Relaxed point defects in HfNiAs (Pnma)

Each is one defect in a periodic cell, named by the atoms that it adds and removes. Nearby atoms may have rearranged, and its site needn't be the most stable one. Unless it was free, the lattice is the bulk crystal's, which may come from another functional.

One Hf vacancy (As16Hf15Ni16), relaxed in r2SCAN:
47
Lattice="-6.4175 0 7.2783 -6.4175 0 -7.2783 6.4175 -7.6756 0" pbc="T T T"
As -1.687 -4.852 -6.446
Hf -3.125 -2.89 -5.001
As -5.046 -0.943 -4.514
Ni -1.033 -4.752 -4.155
Ni -7.45 -1.004 -4.155
Ni 1.001 -6.716 -3.174
Ni -5.424 -2.872 -3.146
As -1.434 -6.716 -2.882
As -7.884 -2.897 -2.816
As -1.466 -2.86 -2.816
Hf -3.342 -4.807 -2.275
Hf -9.76 -0.95 -2.275
Hf -3.366 -0.94 -2.327
Hf -6.558 -4.812 -1.358
Hf -0.146 -4.801 -1.378
Hf -6.564 -0.955 -1.378
As 1.741 -6.716 -0.828
As -4.685 -2.856 -0.834
As -4.712 -6.716 -0.708
Ni -2.209 -6.716 -0.549
Ni 4.148 -6.716 -0.514
Ni -8.691 -2.926 -0.479
Ni -2.274 -2.831 -0.479
Ni 2.235 -4.795 0.484
Ni -4.221 -4.741 0.487
Ni -10.638 -1.016 0.487
Ni -4.182 -0.962 0.484
As -1.811 -4.796 0.764
As -8.229 -0.96 0.764
As -1.687 -0.904 0.832
Hf 0.095 -6.716 1.339
Hf 0.085 -2.919 1.337
Hf -6.332 -2.838 1.337
Hf -3.148 -6.716 2.257
Hf 3.312 -6.716 2.273
Hf -3.125 -2.867 2.278
As -5.046 -4.813 2.764
As 1.4 -4.812 2.829
As -5.017 -0.945 2.829
Ni -1.088 -4.798 3.084
Ni -7.506 -0.958 3.084
Ni -5.424 -2.884 4.132
Ni 1.079 -6.716 4.196
As -1.43 -6.716 4.422
Hf -3.366 -4.817 4.952
Hf -6.558 -0.945 5.921
As -4.685 -2.9 6.444
